Relaxed structures from a DFT study of Br2 adsorbed on hydroxylated monoclinic ZrO2(-111), with 4.5 bridging OH per nm²

They can include metastable forms and reference structures, such as a clean host or a free molecule. Learned potentials proposed many of the starting structures, and made any amorphous part.

A slab (Br2H12O78Zr36), relaxed in r2SCAN+rVV10 with the first 45 atoms held:
128
Lattice="11.9703 0 0 -4.9808 11.1149 0 0 0 27" pbc="T T F"
H 0.136 2.003 5.001
H 6.455 5.707 5.001
H 0.808 9.414 5
H 7.439 2.711 5.131
H 1.79 6.416 5.131
H -3.862 10.115 5.135
O -0.314 2.757 5.399
O 6.005 6.461 5.4
O 0.357 10.167 5.4
O 7.946 3.331 5.665
O 2.297 7.037 5.664
O -3.355 10.739 5.665
O 10.665 0.424 6.316
O 5.014 4.129 6.315
O -0.636 7.834 6.316
O 4.149 0.677 6.63
O 8.146 0.699 6.563
Zr 9.684 2.355 6.648
O -1.501 4.382 6.631
O 2.496 4.404 6.561
Zr 4.033 6.059 6.648
O -3.155 8.109 6.562
O 4.819 8.087 6.63
Zr -1.617 9.764 6.647
Zr 3.741 2.632 7.046
Zr -1.91 6.337 7.046
Zr 4.411 10.042 7.046
Zr 6.226 0.108 7.101
Zr 0.575 3.813 7.1
Zr 6.894 7.518 7.101
O 1.75 2.014 7.175
O 8.07 5.719 7.178
O 2.42 9.424 7.178
Zr 0.501 0.4 7.405
Zr 6.821 4.106 7.405
Zr 1.17 7.811 7.405
O 5.89 2.14 7.743
O 0.24 5.845 7.743
O 6.559 9.55 7.743
O -0.659 2.231 8.026
O 5.661 5.936 8.027
O 0.011 9.641 8.027
O 8.57 3.07 8.241
O 2.919 6.775 8.241
O -2.731 10.48 8.24
O 3.798 3.02 8.98
O -1.856 6.713 8.991
O 4.471 10.43 8.988
O 6.685 0.191 9.312
O 1.028 3.903 9.311
O 7.355 7.601 9.323
O 0.238 0.312 9.543
O 6.566 4.023 9.546
O 0.911 7.727 9.545
Zr 5.561 2.03 9.839
Zr -0.092 5.739 9.846
Zr 6.228 9.441 9.853
O 4.248 0.462 10.009
O -1.406 4.167 10.031
O 4.915 7.877 10.008
Zr -0.275 2.334 10.152
Zr 6.039 6.045 10.177
Zr 0.387 9.749 10.171
Zr 8.619 3.551 10.276
Zr 2.969 7.266 10.26
Zr -2.68 10.964 10.257
O 9.75 1.729 10.439
O 4.094 5.437 10.42
O -1.561 9.133 10.414
Zr 8.424 0.158 10.58
Zr 2.773 3.87 10.573
Zr -2.877 7.568 10.592
O 1.784 1.875 10.861
O 8.102 5.569 10.901
O 2.449 9.29 10.885
O 7.3 1.991 11.095
O 1.653 5.705 11.106
O -3.999 9.403 11.111
O 4.529 2.884 11.419
O -1.109 6.596 11.445
O 5.205 10.299 11.453
O -0.195 2.847 12.178
O 6.096 6.561 12.197
O 0.443 10.228 12.196
O 3.345 7.375 12.394
O -2.3 11.07 12.388
O 8.979 3.638 12.463
O 8.105 0.064 12.688
O 2.455 3.756 12.671
O -3.211 7.459 12.697
Zr 1.563 1.771 13.016
Zr 7.841 5.482 13.039
Zr 2.192 9.192 13.029
O 0.252 0.188 13.205
O 6.565 3.887 13.223
Zr 7.732 2.068 13.328
Zr 2.135 5.799 13.326
O 0.94 7.59 13.272
Zr -3.553 9.5 13.325
Zr 4.583 3.266 13.356
Zr -1.058 6.973 13.387
Zr 5.257 10.721 13.394
Zr -1.233 3.577 13.74
O 5.791 1.475 13.783
O 0.196 5.204 13.813
O 4.187 5.232 13.781
Zr 4.974 7.272 13.787
O -1.471 8.928 13.799
Zr -0.682 10.955 13.784
O 9.777 1.588 13.907
O 6.498 8.932 13.874
O 3.322 1.766 14.121
O -2.324 5.441 14.102
O 3.995 9.2 14.109
O 0.459 2.547 14.685
O 6.698 6.264 14.765
O 1.065 9.989 14.761
O 3.022 6.864 15.022
O -2.678 10.563 15.014
O 7.99 2.878 15.32
H 1.572 10.585 15.323
H 1.854 0.189 15.435
H 7.21 6.821 15.36
H 2.566 7.601 15.444
H 0.802 2.907 15.513
H 7.359 3.548 15.61
Br 9.826 3.32 16.552
Br -0.083 3.864 17.704

A slab (Br2H12O78Zr36), relaxed in r2SCAN+rVV10 with the first 45 atoms held:
128
Lattice="11.9703 0 0 -4.9808 11.1149 0 0 0 27" pbc="T T F"
H 0.136 2.003 5.001
H 6.455 5.707 5.001
H 0.808 9.414 5
H 7.439 2.711 5.131
H 1.79 6.416 5.131
H -3.862 10.115 5.135
O -0.314 2.757 5.399
O 6.005 6.461 5.4
O 0.357 10.167 5.4
O 7.946 3.331 5.665
O 2.297 7.037 5.664
O -3.355 10.739 5.665
O 10.665 0.424 6.316
O 5.014 4.129 6.315
O -0.636 7.834 6.316
O 4.149 0.677 6.63
O 8.146 0.699 6.563
Zr 9.684 2.355 6.648
O -1.501 4.382 6.631
O 2.496 4.404 6.561
Zr 4.033 6.059 6.648
O -3.155 8.109 6.562
O 4.819 8.087 6.63
Zr -1.617 9.764 6.647
Zr 3.741 2.632 7.046
Zr -1.91 6.337 7.046
Zr 4.411 10.042 7.046
Zr 6.226 0.108 7.101
Zr 0.575 3.813 7.1
Zr 6.894 7.518 7.101
O 1.75 2.014 7.175
O 8.07 5.719 7.178
O 2.42 9.424 7.178
Zr 0.501 0.4 7.405
Zr 6.821 4.106 7.405
Zr 1.17 7.811 7.405
O 5.89 2.14 7.743
O 0.24 5.845 7.743
O 6.559 9.55 7.743
O -0.659 2.231 8.026
O 5.661 5.936 8.027
O 0.011 9.641 8.027
O 8.57 3.07 8.241
O 2.919 6.775 8.241
O -2.731 10.48 8.24
O 3.796 3.01 8.987
O -1.854 6.718 8.987
O 4.469 10.424 8.989
O 6.687 0.199 9.32
O 1.032 3.899 9.313
O 7.354 7.605 9.32
O 0.241 0.315 9.544
O 6.563 4.018 9.546
O 0.909 7.724 9.547
Zr 5.56 2.031 9.844
Zr -0.09 5.736 9.843
Zr 6.231 9.44 9.848
O 4.248 0.464 10.016
O -1.408 4.168 10.011
O 4.916 7.875 10.012
Zr -0.281 2.337 10.159
Zr 6.034 6.045 10.171
Zr 0.388 9.749 10.175
Zr 8.62 3.557 10.265
Zr 2.966 7.265 10.264
Zr -2.68 10.966 10.262
O 9.743 1.728 10.426
O 4.089 5.433 10.414
O -1.558 9.134 10.42
Zr 8.427 0.154 10.584
Zr 2.773 3.867 10.582
Zr -2.877 7.568 10.586
O 1.779 1.874 10.879
O 8.093 5.576 10.887
O 2.446 9.287 10.885
O 7.301 1.994 11.122
O 1.651 5.697 11.106
O -3.997 9.407 11.111
O 4.545 2.899 11.434
O -1.12 6.577 11.44
O 5.212 10.293 11.447
O -0.206 2.866 12.178
O 6.088 6.532 12.198
O 0.441 10.236 12.201
O 8.973 3.66 12.417
O 3.347 7.365 12.393
O -2.301 11.078 12.395
O 8.099 0.047 12.685
O 2.447 3.755 12.685
O -3.215 7.455 12.688
Zr 1.54 1.778 13.023
Zr 7.838 5.489 13.027
Zr 2.191 9.189 13.037
O 0.266 0.188 13.245
O 0.933 7.571 13.22
Zr 7.747 2.061 13.31
O 6.595 3.877 13.315
Zr 2.119 5.794 13.324
Zr -3.538 9.499 13.325
Zr 4.593 3.263 13.376
Zr -1.054 6.969 13.377
Zr 5.265 10.684 13.387
Zr -1.311 3.556 13.748
O 5.81 1.487 13.785
O 9.843 1.555 13.755
O 4.186 5.228 13.795
Zr 4.966 7.253 13.793
O -1.476 8.919 13.78
Zr -0.674 10.957 13.793
O 0.196 5.195 13.864
O 6.511 8.914 13.864
O 3.317 1.773 14.128
O -2.328 5.456 14.114
O 3.996 9.176 14.106
O 1.037 9.949 14.726
O 0.39 2.559 14.754
O 6.713 6.284 14.768
O 3.002 6.86 15.025
O -2.644 10.551 15.024
O 8.666 3.147 15.12
H 0.899 3.159 15.309
H 7.216 6.915 15.292
H 1.892 0.182 15.442
H 8.195 3.873 15.549
H 2.576 7.608 15.459
H 1.48 10.234 15.537
Br 8.234 1.278 16.437
Br 2.694 10.404 17.668

A slab (Br2H12O78Zr36), relaxed in r2SCAN+rVV10 with the first 45 atoms held:
128
Lattice="11.9703 0 0 -4.9808 11.1149 0 0 0 27" pbc="T T F"
H 0.136 2.003 5.001
H 6.455 5.707 5.001
H 0.808 9.414 5
H 7.439 2.711 5.131
H 1.79 6.416 5.131
H -3.862 10.115 5.135
O -0.314 2.757 5.399
O 6.005 6.461 5.4
O 0.357 10.167 5.4
O 7.946 3.331 5.665
O 2.297 7.037 5.664
O -3.355 10.739 5.665
O 10.665 0.424 6.316
O 5.014 4.129 6.315
O -0.636 7.834 6.316
O 4.149 0.677 6.63
O 8.146 0.699 6.563
Zr 9.684 2.355 6.648
O -1.501 4.382 6.631
O 2.496 4.404 6.561
Zr 4.033 6.059 6.648
O -3.155 8.109 6.562
O 4.819 8.087 6.63
Zr -1.617 9.764 6.647
Zr 3.741 2.632 7.046
Zr -1.91 6.337 7.046
Zr 4.411 10.042 7.046
Zr 6.226 0.108 7.101
Zr 0.575 3.813 7.1
Zr 6.894 7.518 7.101
O 1.75 2.014 7.175
O 8.07 5.719 7.178
O 2.42 9.424 7.178
Zr 0.501 0.4 7.405
Zr 6.821 4.106 7.405
Zr 1.17 7.811 7.405
O 5.89 2.14 7.743
O 0.24 5.845 7.743
O 6.559 9.55 7.743
O -0.659 2.231 8.026
O 5.661 5.936 8.027
O 0.011 9.641 8.027
O 8.57 3.07 8.241
O 2.919 6.775 8.241
O -2.731 10.48 8.24
O 3.796 3.013 8.988
O -1.851 6.719 8.989
O 4.466 10.42 8.987
O 6.682 0.195 9.313
O 1.034 3.9 9.319
O 7.357 7.609 9.319
O 0.243 0.313 9.546
O 6.56 4.019 9.546
O 0.91 7.725 9.544
Zr 5.561 2.031 9.844
Zr -0.088 5.735 9.847
Zr 6.229 9.441 9.844
O 4.242 0.463 10.011
O -1.404 4.17 10.012
O 4.918 7.874 10.016
Zr -0.286 2.34 10.171
Zr 6.038 6.044 10.176
Zr 0.389 9.747 10.159
Zr 8.617 3.56 10.264
Zr 2.97 7.261 10.262
Zr -2.681 10.966 10.264
O 9.74 1.728 10.414
O 4.092 5.429 10.42
O -1.558 9.138 10.425
Zr 8.424 0.162 10.582
Zr 2.773 3.863 10.586
Zr -2.873 7.564 10.584
O 1.773 1.871 10.886
O 8.096 5.582 10.885
O 2.448 9.284 10.879
O 7.302 1.992 11.106
O 1.653 5.702 11.111
O -4 9.404 11.122
O 4.53 2.871 11.44
O -1.107 6.588 11.447
O 5.214 10.309 11.434
O -0.232 2.827 12.198
O 6.092 6.531 12.201
O 0.464 10.276 12.179
O 8.997 3.66 12.392
O 3.35 7.373 12.395
O -2.328 11.07 12.417
O 8.098 0.05 12.685
O 2.435 3.75 12.688
O -3.202 7.457 12.685
Zr 1.518 1.784 13.027
Zr 7.842 5.483 13.037
Zr 2.209 9.188 13.023
O 6.583 3.866 13.219
O 0.935 7.597 13.245
O 0.275 0.172 13.315
Zr 7.769 2.089 13.323
Zr 2.112 5.794 13.325
Zr -3.554 9.472 13.311
Zr 4.596 3.264 13.376
Zr -1.055 6.979 13.387
Zr 5.263 10.673 13.377
Zr -0.641 10.966 13.748
O 9.836 1.523 13.796
Zr -1.354 3.548 13.793
O 4.174 5.214 13.781
Zr 4.976 7.252 13.793
O 6.48 8.897 13.785
O -1.457 8.964 13.754
O 5.846 1.49 13.864
O 0.191 5.208 13.864
O 3.323 1.75 14.113
O -2.324 5.47 14.107
O 3.987 9.183 14.129
O 6.687 6.243 14.725
O 0.394 2.579 14.767
O 1.06 9.969 14.754
O 8.649 3.155 15.024
O 3.005 6.846 15.024
O -2.637 10.556 15.118
H 0.897 3.212 15.291
H 1.569 10.569 15.309
H 2.558 7.592 15.441
H 1.868 0.163 15.549
H 8.22 3.902 15.457
H 7.131 6.526 15.536
Br -3.058 8.683 16.436
Br 8.363 6.691 17.662
